Relaxed structures: amorphous SiO2/HfO2 with an oxide layer of 50% B and 50% W

Each slab has the added oxide between SiO2 below and HfO2 above. Learned potentials melted, quenched and relaxed it. DFT then relaxed only its middle, for up to 12 steps.

A slab (B4Hf24O114Si24W4), relaxed in r2SCAN:
170
Lattice="10.5 0 0 0 10.5 0 0 0 30" pbc="T T F"
O 1.002 2.716 5.446
O 2.104 0.169 5.509
O 2.278 7.878 5.468
O 9.487 4.816 5.564
O 1.642 5.239 5.575
O 3.65 2.209 5.712
O 10.461 9.365 5.771
Si 0.465 4.179 5.989
Si 2.14 1.703 6.061
Si 1.547 9.244 6.05
O 7.857 9.764 6.117
O 6.905 5.936 6.212
O 4.192 6.049 6.154
Si 2.596 6.413 6.173
O 9.032 7.354 6.154
O 5.622 3.816 6.311
Si 8.516 5.862 6.425
O 6.033 1.217 6.483
Si 9.152 8.893 6.583
Si 4.952 2.414 6.659
Si 5.515 5.344 6.826
Si 6.982 0.121 7.185
O 0.287 3.91 7.579
O 2.01 1.713 7.697
O 2.138 6.531 7.728
O 1.738 9.137 7.654
O 8.753 5.523 7.989
O 6.092 9.52 8.015
O 8.085 0.843 8.169
O 4.447 2.524 8.21
O 9.304 9.105 8.218
O 5.449 5.414 8.462
O 3.814 0.083 8.577
Si 2.284 7.912 8.55
Si 3.244 1.565 8.739
Si 9.769 4.477 8.679
O 3.886 8.082 8.799
Si 4.805 9.402 8.986
Si 8.872 10.337 9.211
O 9.074 3.287 9.536
O 0.155 5.367 9.694
Si 5.628 5.148 10.032
O 1.554 7.856 9.97
O 10.132 0.368 10.099
O 2.721 2.021 10.174
O 6.815 4.114 10.338
O 7.801 9.963 10.349
O 5.268 9.456 10.523
O 4.316 4.533 10.763
O 6.004 6.536 10.775
Si 8.232 3.645 10.89
Si 0.146 5.088 11.278
Si 6.616 9.682 11.385
O 1.056 3.766 11.509
Si 2.03 2.475 11.557
Si 1.321 7.816 11.563
Si 0.037 0.138 11.678
O 9.111 4.751 11.691
O 8.007 2.444 11.923
O 0.472 9.119 11.942
O 0.582 6.447 12.006
O 1.204 1.192 12.078
O 7.091 8.387 12.228
Si 6.269 7.024 12.299
O 6.257 0.326 12.445
Si 4.064 4.296 12.364
O 2.717 7.881 12.374
O 3.226 2.929 12.561
O 9.317 0.386 12.716
O 3.209 5.593 12.846
B 3.581 6.911 12.762
O 4.86 7.284 13.044
Si 8.512 1.672 13.245
O 5.465 4.172 13.165
O 7.072 5.937 13.186
B 6.26 0.534 13.809
B 6.456 4.885 13.783
O 9.551 2.634 14.082
O 7.318 1.286 14.273
O 5.236 0.078 14.556
O 6.851 4.534 15.05
O 1.131 4.295 15.239
W 0.083 2.886 15.592
O 4.323 5.157 15.649
O 0.94 1.3 15.789
O 8.072 8.762 15.832
B 4.8 10.315 15.827
O 3.368 10.484 16.004
O 3.356 2.693 16.061
W 5.803 4.772 16.59
Hf 2.571 4.685 16.807
O 6.4 6.585 16.82
O 9.449 3.144 16.871
O 5.493 9.943 16.878
W 2.638 1.365 16.961
O 5.847 3.043 16.969
O 9.165 6.488 17.012
W 7.924 7.716 17.165
O 1.507 3.118 17.581
O 1.534 5.928 17.74
O 4.274 4.842 18.099
O 3.96 1.269 18.235
O 1.487 0.833 18.502
O 9.139 8.488 18.543
O 6.632 4.771 18.685
O 4.112 8.174 18.692
O 6.673 8.227 18.699
O 1.227 8.436 18.719
O 9.353 1.149 18.799
Hf 5.24 9.915 18.938
O 6.429 1.204 18.954
Hf 0.082 6.656 18.958
Hf 10.413 2.875 19.061
Hf 5.386 2.953 19.086
O 9.762 4.737 19.064
Hf 5.087 6.505 19.245
Hf 0.011 9.984 19.217
Hf 7.891 1.203 20.342
O 3.87 2.779 20.27
Hf 8.008 4.78 20.318
O 8.946 6.618 20.349
Hf 2.611 8.173 20.276
O 3.732 10.066 20.294
Hf 2.626 1.295 20.378
Hf 7.859 8.292 20.413
O 8.927 2.949 20.515
O 1.089 2.64 20.612
O 3.753 6.54 20.564
O 9.024 9.954 20.649
O 6.51 3.095 20.735
O 6.478 6.515 20.744
O 1.082 6.763 20.66
O 6.434 9.885 20.71
O 1.209 10.03 20.801
O 7.607 1.249 22.416
O 2.36 1.253 22.428
O 2.363 4.75 22.435
O 7.61 4.756 22.419
O 2.36 8.246 22.428
O 7.609 8.247 22.423
O 5.08 1.241 22.616
O 10.336 1.251 22.618
O 5.086 4.744 22.625
O 10.337 4.748 22.622
O 5.084 8.242 22.623
O 10.335 8.249 22.616
Hf 0.954 2.999 22.917
Hf 6.197 2.993 22.9
Hf 0.954 6.499 22.913
Hf 6.203 6.494 22.91
Hf 0.951 9.998 22.908
Hf 6.198 9.994 22.905
Hf 3.616 1.24 24.013
Hf 8.863 1.248 24.002
Hf 3.619 4.741 24.018
Hf 8.864 4.748 24.005
Hf 3.616 8.24 24.014
Hf 8.867 8.248 24.005
O 2.324 2.993 24.392
O 4.768 2.988 24.436
O 7.572 3 24.368
O 10.012 2.997 24.438
O 2.324 6.5 24.39
O 4.768 6.49 24.441
O 7.574 6.499 24.384
O 10.013 6.5 24.431
O 2.324 9.998 24.38
O 4.767 9.99 24.438
O 7.572 10.004 24.374
O 10.013 9.998 24.431

A slab (B4Hf24O114Si24W4), relaxed in r2SCAN:
170
Lattice="10.5 0 0 0 10.5 0 0 0 30" pbc="T T F"
O 3.56 4.599 5.344
O 1.228 3.155 5.547
O 6.222 5.467 5.598
O 5.62 2.829 5.67
O 1.014 5.761 5.697
O 0.452 0.403 5.941
Si 5.069 4.354 5.99
Si 2.032 4.522 5.995
O 8.871 6.285 6.011
O 6.392 0.08 6.055
O 6.923 8.059 6.119
O 0.21 8.219 6.201
Si 7.275 6.494 6.353
Si 0.953 1.858 6.508
Si 10.4 6.647 6.498
Si 6.131 1.59 6.622
Si 7.186 9.444 6.934
Si 10.399 9.663 6.874
O 8.786 9.761 7.044
O 2.431 1.623 7.117
O 7.603 1.926 7.181
O 10.278 2.245 7.562
O 4.848 4.446 7.597
O 2.263 4.556 7.607
O 5.017 1.381 7.775
O 8.531 4.134 7.937
O 7.056 6.276 7.944
Si 8.781 2.547 8.069
O 0.083 6.417 8.108
Si 3.51 1.493 8.309
O 0.661 9.747 8.319
O 6.623 9.384 8.469
Si 3.548 4.322 8.566
Si 7.683 5.137 8.875
O 3.064 0.186 9.118
O 8.805 7.966 9.118
O 3.448 2.837 9.214
O 8.726 1.88 9.523
Si 9.952 6.667 9.636
Si 1.592 10.177 9.576
Si 7.525 8.735 9.673
O 6.647 4.206 9.786
O 3.765 5.333 9.804
O 8.685 5.669 10.005
O 0.71 5.542 10.238
O 0.887 0.818 10.533
O 6.435 7.849 10.528
O 2.017 8.927 10.513
O 7.939 10.001 10.65
Si 8.124 1.084 10.779
O 10.217 7.664 10.977
O 6.703 1.802 11.108
Si 6.376 3.389 11.149
Si 4.035 4.982 11.364
O 4.833 3.578 11.581
Si 1.012 4.842 11.622
O 0.56 3.276 11.668
Si 0.305 1.696 11.767
Si 5.579 7.587 11.851
O 9.217 1.389 11.957
O 5.088 6.054 11.994
O 4.174 8.385 11.975
Si 2.635 8.847 11.992
O 2.594 4.898 12.08
O 7.331 3.959 12.379
Si 0.078 7.322 12.476
O 2.739 10.305 12.71
O 0.227 5.729 12.784
O 1.522 8.022 12.881
O 6.593 7.994 13.081
O 0.931 1.243 13.232
O 9.35 7.911 13.426
B 1.897 0.385 13.578
B 7.767 3.529 13.551
Si 7.892 8.412 13.91
O 7.371 2.345 14.181
O 7.934 10.051 14.187
O 8.64 4.342 14.276
O 2.05 0.064 14.951
O 5.476 0.581 15.156
W 7.136 0.86 15.251
O 1.139 4.254 15.327
O 7.687 7.805 15.411
B 10.402 7.528 15.633
O 0.265 8.741 15.673
W 9.653 4.255 15.808
O 10.127 6.318 15.771
O 9.66 2.556 15.931
O 2.77 7.833 15.915
W 2.171 9.366 16.32
O 2.549 2.263 16.654
B 7.514 8.311 16.658
W 2.127 3.898 16.837
O 7.422 9.707 16.838
O 7.393 1.607 16.908
O 8.273 4.739 16.985
O 3.656 4.871 17.083
O 3.634 10.004 17.272
O 0.312 4.335 17.559
O 7.458 7.491 17.712
O 1.145 9.416 17.904
Hf 7.461 0.392 18.538
Hf 7.545 5.685 18.574
O 5.601 1.521 18.845
O 9.332 1.471 18.878
O 2.24 3.84 18.862
O 5.393 6.686 18.856
O 9.498 6.654 18.94
Hf 4.111 0.152 19.081
Hf 4.006 5.231 19.133
O 2.152 6.392 19.09
O 2.199 1.026 19.2
Hf 0.306 0.062 19.285
O 6.025 4.312 19.3
Hf 0.391 5.209 19.374
O 6.037 9.626 19.465
O 8.87 9.573 19.454
O 8.809 4.386 19.721
O 3.688 9.017 20.186
Hf 5.567 7.897 20.367
Hf 9.301 7.899 20.447
Hf 2.244 2.584 20.498
Hf 5.637 2.71 20.462
Hf 9.285 2.656 20.515
Hf 2.188 7.753 20.54
O 0.618 9.046 20.57
O 3.91 3.842 20.66
O 0.56 3.772 20.762
O 7.432 6.994 20.783
O 7.451 1.712 20.879
O 0.411 1.301 21.004
O 4.037 1.332 20.96
O 0.43 6.566 21.049
O 3.956 6.58 20.992
O 2.204 2.556 22.633
O 5.706 2.559 22.63
O 9.198 2.562 22.634
O 2.22 7.805 22.626
O 5.713 7.809 22.626
O 9.206 7.81 22.633
O 2.208 0.03 22.822
O 5.712 0.033 22.821
O 9.21 0.032 22.825
O 2.212 5.278 22.826
O 5.712 5.28 22.828
O 9.212 5.284 22.836
Hf 0.459 1.146 23.116
Hf 3.96 1.147 23.111
Hf 7.46 1.151 23.113
Hf 0.464 6.393 23.116
Hf 3.964 6.396 23.113
Hf 7.46 6.399 23.118
Hf 2.21 3.81 24.218
Hf 5.709 3.81 24.218
Hf 9.207 3.811 24.223
Hf 2.214 9.058 24.211
Hf 5.713 9.061 24.211
Hf 9.211 9.063 24.216
O 0.454 2.514 24.589
O 3.959 2.516 24.585
O 7.453 2.518 24.591
O 0.464 4.956 24.648
O 3.958 4.959 24.644
O 7.459 4.961 24.648
O 0.469 7.764 24.583
O 3.967 7.767 24.584
O 7.457 7.769 24.59
O 0.462 10.205 24.642
O 3.961 10.209 24.636
O 7.463 10.212 24.639

A slab (B4Hf24O114Si24W4), relaxed in r2SCAN:
170
Lattice="10.5 0 0 0 10.5 0 0 0 30" pbc="T T F"
O 8.038 7.598 5.368
O 9.515 9.741 5.391
O 1.297 8.131 5.454
O 1.598 0.231 5.618
O 1.614 5.299 5.571
O 8.597 4.931 5.754
O 6.602 9.758 5.847
O 2.584 2.646 5.868
Si 8.099 9.102 5.998
Si 0.568 9.525 5.951
O 4.185 0.449 6.329
Si 8.619 6.443 6.332
Si 1.216 6.733 6.295
O 0.085 3.268 6.366
Si 1.607 3.85 6.376
Si 2.69 1.112 6.451
O 10.165 6.702 6.734
Si 9.147 3.828 6.83
O 7.977 2.748 6.995
Si 5.559 10.349 6.987
O 2.138 6.81 7.63
O 8.351 9.051 7.61
O 0.426 9.484 7.578
O 6.371 1.012 7.734
O 7.773 6.522 7.705
O 2.039 4.202 7.894
O 2.243 1.185 8.02
O 9.152 0.88 8.195
Si 7.746 1.691 8.191
O 5.19 9.317 8.219
O 9.245 4.48 8.338
Si 9.56 9.828 8.366
Si 2.451 5.575 8.642
Si 8.066 5.465 8.886
O 4.051 5.562 8.888
O 6.657 4.666 8.965
Si 2.215 1.189 9.612
O 7.5 2.325 9.636
Si 5.302 5.074 9.776
Si 4.923 9.938 9.793
O 9.564 9.374 9.923
O 3.619 0.43 9.971
O 2.062 2.718 10.095
O 1.834 5.315 10.117
O 0.863 0.544 10.247
O 8.775 6.091 10.226
O 6.214 0.215 10.443
O 5.674 6.356 10.669
O 4.885 3.867 10.788
O 4.623 8.709 10.774
Si 7.211 1.414 10.938
Si 10.012 0.009 11.008
Si 1.477 3.951 10.963
O 8.683 0.873 11.343
O 10.415 4.274 11.293
Si 9.764 5.771 11.502
Si 4.739 7.323 11.563
O 0.488 6.841 11.843
O 3.258 6.722 11.862
O 6.598 2.363 12.098
Si 5.325 3.368 12.278
O 2.119 3.544 12.421
O 0 10.106 12.486
B 2.8 2.371 12.708
Si 1.896 7.187 12.658
O 2.183 8.822 12.717
O 2.183 1.129 12.792
O 8.745 5.737 12.756
O 4.148 2.429 12.891
O 5.577 7.388 12.95
Si 1.473 10.212 13.127
O 5.61 4.657 13.229
Si 5.88 6.115 13.911
B 8.614 6.083 14.08
O 1.842 6.51 14.126
O 7.336 6.2 14.572
O 1.355 10.133 14.754
O 9.651 6.311 14.902
O 4.835 6.406 15.143
O 0.272 3.731 15.576
Hf 0.804 5.594 15.632
O 3.026 7.957 16.325
W 2.249 9.6 16.283
O 8.955 10.335 16.393
O 3.562 0.127 16.582
B 10.154 3.188 16.668
O 2.926 5.285 16.82
W 4.215 6.449 16.886
O 8.843 3.675 17.008
O 5.676 5.575 17.445
O 6.053 2.202 17.547
O 0.256 2.301 17.48
O 0.437 6.031 17.516
O 6.756 9.099 17.583
O 1.073 9.536 17.595
O 3.266 2.353 17.727
W 8.389 9.814 17.91
B 8.619 4.017 18.28
W 4.716 2.185 18.628
O 4.343 7.306 18.672
O 9.279 8.384 18.706
O 7.486 4.338 19.014
O 9.674 0.421 19.132
O 4.531 0.315 19.169
O 9.71 3.983 19.185
O 7.254 0.269 19.268
Hf 0.626 2.228 19.437
O 1.781 3.985 19.434
O 4.682 3.994 19.352
Hf 0.645 5.675 19.416
O 1.755 0.515 19.538
Hf 5.829 5.692 19.521
O 1.554 7.529 19.49
Hf 5.826 9.251 19.524
O 6.86 7.451 19.604
Hf 0.574 9.334 19.654
O 9.568 6.016 20.662
O 4.296 2.149 20.765
Hf 3.231 0.435 20.894
Hf 8.438 0.61 20.905
O 9.706 2.245 20.936
Hf 8.389 3.943 20.918
Hf 3.212 3.953 20.889
O 4.341 5.848 20.94
Hf 3.076 7.434 20.864
Hf 8.39 7.607 20.895
O 4.305 9.061 20.898
O 9.601 9.247 21.115
O 7.213 2.309 21.317
O 7.066 5.567 21.325
O 1.824 5.722 21.326
O 7.01 9.345 21.315
O 1.877 2.285 21.361
O 1.819 9.239 21.358
O 2.992 0.499 22.987
O 8.242 0.499 22.992
O 2.989 3.999 22.989
O 8.241 3.999 22.993
O 2.992 7.499 22.986
O 8.243 7.498 22.992
O 0.463 0.499 23.18
O 5.714 0.499 23.184
O 0.462 4 23.184
O 5.712 3.997 23.183
O 0.463 7.5 23.183
O 5.716 7.498 23.183
Hf 6.829 2.249 23.476
Hf 1.578 2.25 23.471
Hf 6.828 5.747 23.474
Hf 1.577 5.75 23.47
Hf 1.579 9.249 23.468
Hf 6.83 9.248 23.473
Hf 4.242 0.497 24.573
Hf 9.494 0.497 24.575
Hf 4.241 3.997 24.574
Hf 9.492 3.998 24.578
Hf 4.242 7.498 24.571
Hf 9.493 7.499 24.576
O 2.946 2.251 24.946
O 2.945 5.753 24.945
O 8.196 5.75 24.95
O 2.947 9.252 24.943
O 8.197 9.251 24.949
O 0.14 2.247 24.997
O 5.388 2.248 25.001
O 8.198 2.251 24.951
O 0.139 5.749 24.998
O 5.387 5.747 24.996
O 0.14 9.249 24.996
O 5.389 9.247 24.996

A slab (B4Hf24O114Si24W4), relaxed in r2SCAN:
170
Lattice="10.5 0 0 0 10.5 0 0 0 30" pbc="T T F"
O 3.55 8.438 5.349
O 6.117 7.909 5.41
O 0.806 8.001 5.543
O 8.722 7.001 5.581
O 2.307 5.9 5.79
O 5.354 0.035 6.008
Si 2.321 7.546 5.971
Si 4.986 8.916 6.035
O 6.654 5.325 6.051
Si 7.18 6.887 6.141
O 6.625 2.439 6.412
Si 10.06 7.42 6.447
Si 6.469 0.862 6.933
O 7.717 10.283 6.877
O 0.992 3.598 6.984
Si 6.401 3.985 6.994
Si 1.484 5.181 7.038
O 0.138 6.085 7.208
O 9.618 8.591 7.499
O 4.889 4.062 7.563
O 7.299 7.582 7.627
O 2.421 7.739 7.586
O 4.834 8.659 7.642
Si 8.091 9.01 7.864
O 7.447 4.266 8.193
Si 1.266 2.675 8.319
O 2.571 5.163 8.264
O 0.709 1.144 8.431
Si 3.432 8.661 8.436
O 2.777 10.134 8.428
O 2.889 2.609 8.51
O 6.251 1.048 8.557
Si 3.678 4.028 8.63
Si 1.512 0.074 9.328
O 7.905 9.541 9.348
O 0.593 3.383 9.626
Si 6.791 0.122 9.796
Si 7.332 4.779 9.765
O 0.615 9.321 9.794
O 3.483 8.051 9.895
O 6.086 5.814 10.106
O 4.112 4.239 10.151
O 8.653 5.467 10.379
O 5.54 9.776 10.365
O 1.985 0.72 10.724
O 7.052 3.492 10.732
O 7.498 0.907 11.015
Si 4.856 5.324 11.084
Si 0.708 3.401 11.247
O 9.814 7.56 11.157
Si 0.364 8.765 11.3
Si 3.216 7.842 11.461
O 4.332 1.134 11.603
Si 9.615 6.016 11.572
O 2.247 3.079 11.719
O 0.323 4.922 11.662
O 3.853 6.396 11.727
Si 2.797 1.552 11.839
Si 4.95 10.137 11.831
O 10.299 2.213 11.932
O 1.675 7.984 11.86
Si 6.662 3.569 12.309
O 3.943 9.002 12.308
O 10.443 9.998 12.261
O 5.444 4.608 12.418
Si 7.193 0.868 12.62
O 6.172 10.162 12.884
Si 10.104 0.937 12.953
O 6.318 2.173 12.991
O 9.128 6.16 13.135
O 7.96 3.96 13.182
O 2.523 1.065 13.346
O 8.563 0.824 13.429
O 0.423 1.233 14.328
B 1.74 1.609 14.342
W 8.738 4.945 14.524
O 10.152 3.986 14.572
O 6.531 8.192 14.635
O 4.701 6.791 14.785
B 6.099 6.875 14.761
O 7.004 5.893 14.875
O 2.294 2.447 15.24
B 3.819 5.984 15.431
O 2.457 6.368 15.571
B 6.413 8.84 15.809
O 5.664 10.067 15.849
O 9.984 6.159 15.854
O 7.891 3.802 16.028
O 4.216 4.805 15.959
O 5.412 2.357 16.524
Hf 3.449 3.158 16.636
W 1.002 6.233 16.772
O 6.8 8.294 16.967
O 7.796 1.172 17.134
O 3.761 8.567 17.071
O 3.168 0.971 17.223
W 7.091 2.705 17.231
O 1.836 4.521 17.235
W 4.472 10.115 17.242
O 1.162 7.936 17.354
O 0.319 5.889 18.554
O 5.683 10.073 18.599
O 8.351 3.433 18.713
O 3.265 3.055 18.804
O 5.917 3.328 18.764
O 5.685 6.42 18.892
Hf 7.079 8.217 18.934
O 8.472 9.594 18.875
O 8.271 6.523 18.989
Hf 2.126 1.23 19.134
O 2.826 6.486 19.149
O 3.295 9.961 19.115
Hf 1.951 8.377 19.24
O 0.711 2.659 19.383
Hf 1.775 4.6 19.377
Hf 6.975 4.957 19.41
O 0.783 10.288 19.372
Hf 9.506 3.069 20.395
O 0.4 8.049 20.415
Hf 9.563 9.838 20.41
Hf 4.644 3.002 20.491
Hf 4.414 6.536 20.469
Hf 9.676 6.461 20.451
O 5.703 8.322 20.536
Hf 4.715 10.065 20.598
O 5.63 1.308 20.723
O 0.313 4.75 20.767
O 8.859 1.235 20.883
O 3.045 1.344 20.896
O 3.133 4.662 20.928
O 5.633 4.782 20.881
O 8.311 4.752 20.965
O 8.405 8.161 21.003
O 3.162 8.263 20.972
O 4.302 2.996 22.616
O 9.551 2.993 22.615
O 4.303 6.485 22.615
O 9.551 6.49 22.614
O 4.305 9.986 22.61
O 9.557 9.988 22.614
O 1.772 2.989 22.806
O 7.022 2.99 22.809
O 1.773 6.487 22.806
O 7.023 6.488 22.811
O 1.777 9.989 22.813
O 7.028 9.987 22.803
Hf 2.889 1.24 23.096
Hf 8.14 1.24 23.091
Hf 2.892 4.739 23.097
Hf 8.141 4.739 23.097
Hf 2.892 8.237 23.093
Hf 8.143 8.238 23.097
Hf 0.303 2.989 24.2
Hf 5.554 2.988 24.202
Hf 0.305 6.488 24.2
Hf 5.554 6.487 24.203
Hf 0.304 9.987 24.202
Hf 5.557 9.986 24.195
O 1.448 1.24 24.624
O 4.257 1.241 24.566
O 6.699 1.236 24.616
O 9.505 1.242 24.568
O 1.452 4.736 24.623
O 4.258 4.746 24.576
O 6.702 4.735 24.627
O 9.509 4.746 24.573
O 1.454 8.236 24.623
O 4.261 8.239 24.565
O 6.704 8.24 24.623
O 9.511 8.24 24.572

A slab (B4Hf24O114Si24W4), relaxed in r2SCAN:
170
Lattice="10.5 0 0 0 10.5 0 0 0 30" pbc="T T F"
O 10.174 3.996 5.374
O 0.719 6.55 5.441
O 10.313 9.225 5.534
O 7.575 3.194 5.675
O 9.475 1.37 5.765
O 2.319 4.42 5.752
O 6.128 1.006 5.851
O 4.923 3.544 6.026
Si 0.816 5 6.006
Si 9.132 2.937 6.082
Si 0.765 8.012 6.145
O 2.261 8.677 6.205
O 4.152 6.164 6.294
Si 10.264 0.127 6.418
Si 6.217 2.586 6.353
O 5.412 8.695 6.428
Si 3.755 4.588 6.525
O 3.888 0.28 6.605
O 1.303 0.606 6.634
Si 5.433 10.312 6.746
Si 2.505 10.096 7.007
Si 4.936 7.294 7.171
O 0.504 5.069 7.604
O 6.242 6.45 7.618
O 9.269 3.171 7.686
O 0.287 7.834 7.689
O 9.679 10.195 7.881
O 6.409 2.52 7.978
O 8.171 8.088 8.039
O 3.454 4.271 8.088
O 6.099 10.469 8.229
Si 9.619 8.668 8.439
Si 9.75 4.507 8.471
O 4.032 7.667 8.475
O 8.523 5.543 8.597
Si 7.463 6.754 8.611
O 2.544 9.824 8.599
Si 6.594 1.3 9.039
Si 3.288 8.698 9.495
Si 3.009 3.964 9.572
O 8.094 1.337 9.658
O 1.801 2.886 9.697
O 9.909 8.25 9.944
O 10.102 4.19 10.007
O 6.872 6.894 10.124
O 5.736 1.367 10.395
O 4.256 3.394 10.384
O 2.603 5.305 10.41
O 2.181 8.001 10.439
O 4.288 9.452 10.53
Si 0.57 3.125 10.744
O 10.293 1.757 11.033
Si 8.791 1.097 11.123
Si 4.785 2.228 11.339
O 8.749 9.983 11.307
Si 9.491 8.581 11.459
Si 7.065 6.932 11.73
O 3.628 1.199 11.852
Si 2.201 5.188 11.976
O 8.592 7.358 12.037
Si 1.797 8.128 12.014
Si 3.971 10.102 11.996
O 1.19 3.915 12.07
O 0.334 8.691 12.307
O 8.033 1.612 12.432
O 6.563 5.512 12.398
O 6.104 8.047 12.39
O 5.497 3.079 12.536
O 1.762 6.599 12.576
O 2.834 9.175 12.686
O 3.583 4.905 12.874
B 6.272 9.244 13.03
O 5.267 10.147 12.957
W 5.256 4.675 13.499
O 10.109 0.547 13.709
O 7.404 9.573 13.711
W 8.161 0.72 14.233
B 0.193 1.487 14.467
O 5.364 6.167 14.661
O 6.922 1.769 14.754
O 9.728 2.513 14.78
O 1.421 1.521 15.011
O 5.117 3.692 14.985
O 8.679 0.178 15.893
B 5.842 6.556 15.925
O 9.317 4.854 16.02
O 7.216 6.471 16.062
O 2.18 7.872 16.124
Si 9.54 3.248 16.223
B 4.735 3.39 16.332
O 3.476 2.938 16.44
Hf 2.071 1.646 16.868
O 5.093 6.956 16.946
O 8.321 2.645 17.041
O 0.444 3.07 17.082
O 0.862 10.268 17.066
O 3.409 10.451 17.103
O 9.613 7.361 17.194
O 5.616 3.613 17.297
W 8.572 6.047 17.271
O 6.248 10.19 17.304
W 2.195 9.038 17.362
Hf 7.884 0.735 17.728
O 9.376 4.895 18.651
O 7.315 6.426 18.739
O 3.72 8.524 18.724
O 8.754 9.527 18.683
Hf 5.048 10.427 18.793
O 1.38 1.512 18.912
O 3.926 1.721 18.889
O 1.217 8.584 18.905
O 9.401 1.491 19.049
Hf 5.265 6.991 18.964
O 4.271 5.197 19.057
O 6.463 1.428 19.177
Hf 10.471 3.153 19.188
Hf 5.387 3.209 19.267
Hf 0.068 10.365 19.353
O 6.186 8.762 19.753
O 1.679 3.619 20.176
O 6.653 4.28 20.279
Hf 8.093 8.731 20.443
Hf 2.764 1.584 20.528
Hf 8.33 5.146 20.486
Hf 2.906 5.184 20.558
O 1.71 6.734 20.607
Hf 2.615 8.492 20.578
O 1.593 10.326 20.759
O 4.123 10.45 20.839
O 9.531 3.622 20.92
O 4.26 7.008 20.908
O 9.018 7.024 20.882
O 4.119 3.308 20.972
O 9.44 10.118 21.009
O 2.959 1.678 22.618
O 8.21 1.68 22.623
O 2.951 5.164 22.621
O 8.201 5.164 22.623
O 2.958 8.668 22.62
O 8.21 8.668 22.621
O 0.234 1.669 22.813
O 5.485 1.673 22.816
O 0.227 5.166 22.817
O 5.477 5.172 22.822
O 0.234 8.664 22.81
O 5.48 8.669 22.817
Hf 4.363 3.42 23.108
Hf 9.61 3.416 23.109
Hf 4.364 6.919 23.108
Hf 9.615 6.915 23.106
Hf 4.369 10.422 23.105
Hf 9.62 10.417 23.103
Hf 1.701 1.669 24.201
Hf 6.952 1.672 24.205
Hf 1.696 5.164 24.205
Hf 6.947 5.169 24.209
Hf 1.7 8.665 24.201
Hf 6.95 8.669 24.203
O 0.546 3.416 24.635
O 2.987 3.418 24.579
O 5.796 3.42 24.637
O 8.237 3.42 24.584
O 0.549 6.918 24.633
O 2.988 6.917 24.576
O 5.799 6.924 24.638
O 8.24 6.917 24.574
O 0.553 10.415 24.628
O 2.992 10.421 24.569
O 5.803 10.42 24.631
O 8.243 10.421 24.57
